Relaxed structures: P4/mmm Sr2Nb5O9(001) on P6/mmm LaGa2(10-12)

2 cells of Sr2Nb5O9(001) on 1 of LaGa2(10-12), with [100] along [1-210]; the film is strained by +4.5% and +3.5% in the plane and −2.1% along its normal. The learned potential PET-MAD placed the film on the substrate, for up to three pairs of terminations. DFT then relaxed up to 6 Å on each side of the interface, with the rest of the substrate held and the rest of the film rigid, and the same atoms of each slab alone.

The interface (14 Ga, 7 La, 10 Nb, 18 O and 4 Sr atoms), relaxed in r2SCAN+rVV10:
53
Lattice="4.2831 0 0 0 8.6544 0 0 0 38.4" pbc="T T F"
Ga 2.138 8.523 7.602
Ga 4.279 1.042 8.149
La 4.281 6.599 8.317
Ga 4.28 3.385 9.151
Ga 2.138 4.506 9.746
La 2.144 1.42 10.352
Ga 2.139 6.849 10.637
Ga 4.28 7.809 11.499
La 0.004 4.635 12.193
Ga 0 1.323 12.773
Ga 2.142 2.383 13.409
La 2.142 7.77 14.046
Ga 2.144 4.604 14.619
Ga 0.002 5.491 15.55
La 0.001 2.259 15.817
Ga 0.001 7.815 16.467
Ga 2.143 0.05 17.443
La 2.143 5.644 18.105
Ga 2.142 2.458 18.194
Ga 0.002 3.725 18.551
La 0.001 0.648 19.762
O 2.144 5.133 20.929
O 4.279 2.831 21.03
Nb 2.138 3.037 21.014
O 4.281 7.251 21.043
O 2.145 0.745 21.087
Nb 2.139 7.187 21.181
Nb 2.14 0.768 23.147
O 4.283 0.763 23.061
Nb 0.009 2.941 23.084
O 0 5.083 23.102
Nb 2.142 5.063 23.051
Nb 0.007 7.248 23.099
Nb 2.134 2.92 25.008
Nb 2.134 7.25 25.007
O 4.277 2.924 25.21
O 2.146 5.083 25.176
O 4.277 7.243 25.219
O 2.148 0.758 25.256
Sr 0.044 0.779 26.791
Sr 0.044 5.107 26.791
O 2.099 2.912 27.084
O 2.099 7.239 27.084
O 2.352 0.776 29.012
O 0.049 2.988 28.979
Nb 2.319 2.984 29
O 2.352 5.103 29.012
O 0.049 7.315 28.979
Nb 2.319 7.311 29
Sr 0.33 0.837 30.485
Sr 0.33 5.164 30.485
O 1.926 2.89 30.874
O 1.926 7.218 30.874

The slab of P6/mmm LaGa2(10-12) alone (14 Ga and 7 La atoms), relaxed in r2SCAN+rVV10:
21
Lattice="4.2831 0 0 0 8.6544 0 0 0 25.6" pbc="T T F"
Ga 2.138 8.523 6.887
Ga 4.279 1.042 7.434
La 4.281 6.599 7.603
Ga 4.28 3.385 8.437
Ga 2.138 4.506 9.031
La 2.144 1.42 9.637
Ga 2.139 6.849 9.922
Ga 4.28 7.809 10.785
La 0.004 4.635 11.478
Ga 0 1.323 12.058
Ga 2.142 2.383 12.695
La 2.142 7.77 13.331
Ga 2.143 4.489 14.001
Ga 0.001 5.505 14.703
La 0.001 2.259 15.226
Ga 0.001 7.664 15.919
Ga 2.142 0.099 16.583
La 2.142 5.474 17.176
Ga 2.142 2.226 18.007
Ga 0.001 3.518 18.258
La 0.001 0.148 18.855

The strained slab of P4/mmm Sr2Nb5O9(001) alone (10 Nb, 18 O and 4 Sr atoms), relaxed in r2SCAN+rVV10:
32
Lattice="4.2831 0 0 0 8.6544 0 0 0 23.04" pbc="T T F"
O 2.144 0.858 6.621
O 0.002 3.021 6.614
O 2.144 5.185 6.621
O 0.002 7.349 6.614
Nb 2.139 3.02 6.73
Nb 2.139 7.348 6.73
Nb 2.143 0.86 8.632
Nb 0.007 3.022 8.631
Nb 2.143 5.187 8.631
Nb 0.008 7.348 8.631
O 0.002 0.858 8.71
O 0.002 5.185 8.709
Nb 2.134 3.018 10.587
Nb 2.134 7.346 10.587
O 2.147 0.856 10.785
O 4.277 3.022 10.78
O 2.147 5.183 10.785
O 4.277 7.349 10.78
Sr 0.044 0.874 12.354
Sr 0.044 5.201 12.354
O 2.099 3.006 12.646
O 2.099 7.333 12.646
O 0.049 3.082 14.541
O 0.049 7.409 14.541
O 2.352 0.87 14.574
Nb 2.319 3.078 14.562
O 2.352 5.197 14.574
Nb 2.319 7.405 14.562
Sr 0.33 0.931 16.047
Sr 0.33 5.259 16.047
O 1.926 2.985 16.436
O 1.926 7.312 16.436

The interface (14 Ga, 7 La, 10 Nb, 18 O and 4 Sr atoms), relaxed in r2SCAN+rVV10:
53
Lattice="4.2831 0 0 0 8.6544 0 0 0 38.4" pbc="T T F"
La 2.128 3.409 7.33
Ga 2.134 0.075 7.938
Ga 4.274 1.379 8.132
La 4.277 6.799 8.919
Ga 4.275 3.543 9.521
Ga 2.134 4.65 10.159
La 2.143 1.39 10.914
Ga 2.133 6.812 11.387
Ga 4.275 7.837 12.076
La 0 4.59 12.702
Ga 0 1.323 13.339
Ga 2.142 2.383 13.975
La 2.141 7.789 14.691
Ga 2.14 4.564 15.084
Ga 4.282 5.725 15.752
La 0.003 2.448 16.539
Ga 0.002 7.799 17.371
Ga 2.144 0.549 17.48
Ga 2.148 4.316 17.785
Ga 0.006 5.349 18.485
La 2.151 7.2 19.955
O 2.15 0.7 21.227
O 0.01 2.93 21.228
O 0.011 7.296 21.241
Nb 0.008 4.969 21.311
O 2.148 5.106 21.252
Nb 0.007 0.925 21.351
Nb 2.158 0.774 23.296
Nb 0.011 2.892 23.316
Nb 2.157 5.073 23.305
Nb 0.009 7.214 23.315
O 2.151 7.245 23.25
O 2.152 2.922 23.355
Nb 0.002 0.745 25.219
Nb 0.003 5.103 25.224
O 2.145 0.738 25.42
O 0.015 2.917 25.428
O 2.145 5.091 25.431
O 0.015 7.25 25.437
Sr 2.194 2.941 27.004
Sr 2.194 7.268 27.004
O 4.25 0.746 27.297
O 4.25 5.073 27.297
Nb 0.186 0.818 29.213
O 2.2 0.822 29.191
O 0.219 2.937 29.224
Nb 0.186 5.145 29.213
O 2.2 5.149 29.191
O 0.219 7.264 29.224
Sr 2.481 2.998 30.698
Sr 2.481 7.325 30.698
O 4.077 0.724 31.087
O 4.077 5.051 31.087

The slab of P6/mmm LaGa2(10-12) alone (14 Ga and 7 La atoms), relaxed in r2SCAN+rVV10:
21
Lattice="4.2831 0 0 0 8.6544 0 0 0 25.6" pbc="T T F"
La 2.128 3.409 6.9
Ga 2.134 0.075 7.507
Ga 4.274 1.379 7.702
La 4.277 6.799 8.489
Ga 4.275 3.543 9.09
Ga 2.134 4.65 9.729
La 2.143 1.39 10.483
Ga 2.133 6.812 10.957
Ga 4.275 7.837 11.646
La 0 4.59 12.271
Ga 0 1.323 12.908
Ga 2.142 2.383 13.545
La 2.139 7.714 14.225
Ga 2.14 4.553 14.771
Ga 4.282 5.506 15.616
La 4.282 2.244 16.046
Ga 4.282 7.773 16.637
Ga 2.14 0.218 17.29
La 2.141 5.658 18.1
Ga 2.141 2.538 18.323
Ga 4.282 3.724 18.896

The interface (14 Ga, 7 La, 10 Nb, 18 O and 4 Sr atoms), relaxed in r2SCAN+rVV10:
53
Lattice="4.2831 0 0 0 8.6544 0 0 0 38.4" pbc="T T F"
La 2.128 3.409 7.499
Ga 2.134 0.075 8.105
Ga 4.274 1.379 8.3
La 4.277 6.799 9.087
Ga 4.275 3.543 9.689
Ga 2.134 4.65 10.327
La 2.143 1.39 11.082
Ga 2.133 6.812 11.555
Ga 4.275 7.837 12.244
La 0 4.59 12.87
Ga 0 1.323 13.507
Ga 2.142 2.383 14.143
La 2.142 7.746 14.878
Ga 2.142 4.647 15.255
Ga 0 5.415 16.404
La 0.002 2.189 16.522
Ga 4.282 7.851 17.229
Ga 2.141 0.295 18.055
Ga 0.001 3.984 18.813
La 2.143 5.968 18.834
Ga 2.143 2.62 19.052
Sr 0.003 0.603 21.009
O 2.145 2.295 21.059
O 2.145 6.137 21.178
Sr 0.004 4.617 21.748
O 2.146 0.142 22.771
O 0.004 2.314 22.988
Nb 2.145 2.319 23.016
O 0.003 6.84 22.988
Nb 2.146 6.854 22.974
O 2.146 4.309 23.254
O 2.146 1.994 24.896
O 2.145 6.677 24.866
Sr 0.005 0.051 25.134
Sr 0.005 4.355 25.205
O 2.146 0.012 26.753
O 0.003 2.174 26.753
O 2.146 4.339 26.753
O 0.003 6.501 26.753
Nb 2.147 2.177 26.945
Nb 2.147 6.504 26.945
O 0.005 0.013 28.805
O 0.005 4.34 28.805
Nb 2.148 0.006 28.905
Nb 0.005 2.175 28.903
Nb 2.148 4.334 28.905
Nb 0.005 6.503 28.903
Nb 2.153 2.185 30.795
Nb 2.153 6.512 30.795
O 2.145 0.009 30.927
O 4.282 2.175 30.931
O 2.145 4.337 30.927
O 4.282 6.502 30.931

The strained slab of P4/mmm Sr2Nb5O9(001) alone (10 Nb, 18 O and 4 Sr atoms), relaxed in r2SCAN+rVV10:
32
Lattice="4.2831 0 0 0 8.6544 0 0 0 23.04" pbc="T T F"
O 2.157 2.357 6.613
O 2.156 6.685 6.614
Sr 0.017 3.919 7.001
Sr 0.017 8.246 7.001
O 0.016 1.884 8.449
O 0.016 6.211 8.449
Nb 2.158 1.904 8.472
O 2.158 4.253 8.498
Nb 2.158 6.232 8.472
O 2.158 8.58 8.497
O 2.156 2.171 10.374
O 2.156 6.497 10.374
Sr 0.014 0.003 10.741
Sr 0.014 4.33 10.741
O 2.155 0.013 12.254
O 0.013 2.175 12.254
O 2.155 4.34 12.254
O 0.013 6.502 12.254
Nb 2.156 2.177 12.446
Nb 2.156 6.505 12.446
O 0.014 0.013 14.307
O 0.014 4.34 14.307
Nb 2.157 0.007 14.406
Nb 0.014 2.176 14.405
Nb 2.157 4.334 14.406
Nb 0.014 6.503 14.405
Nb 2.162 2.186 16.296
Nb 2.162 6.513 16.296
O 2.155 0.01 16.428
O 0.009 2.175 16.433
O 2.155 4.337 16.428
O 0.009 6.503 16.433
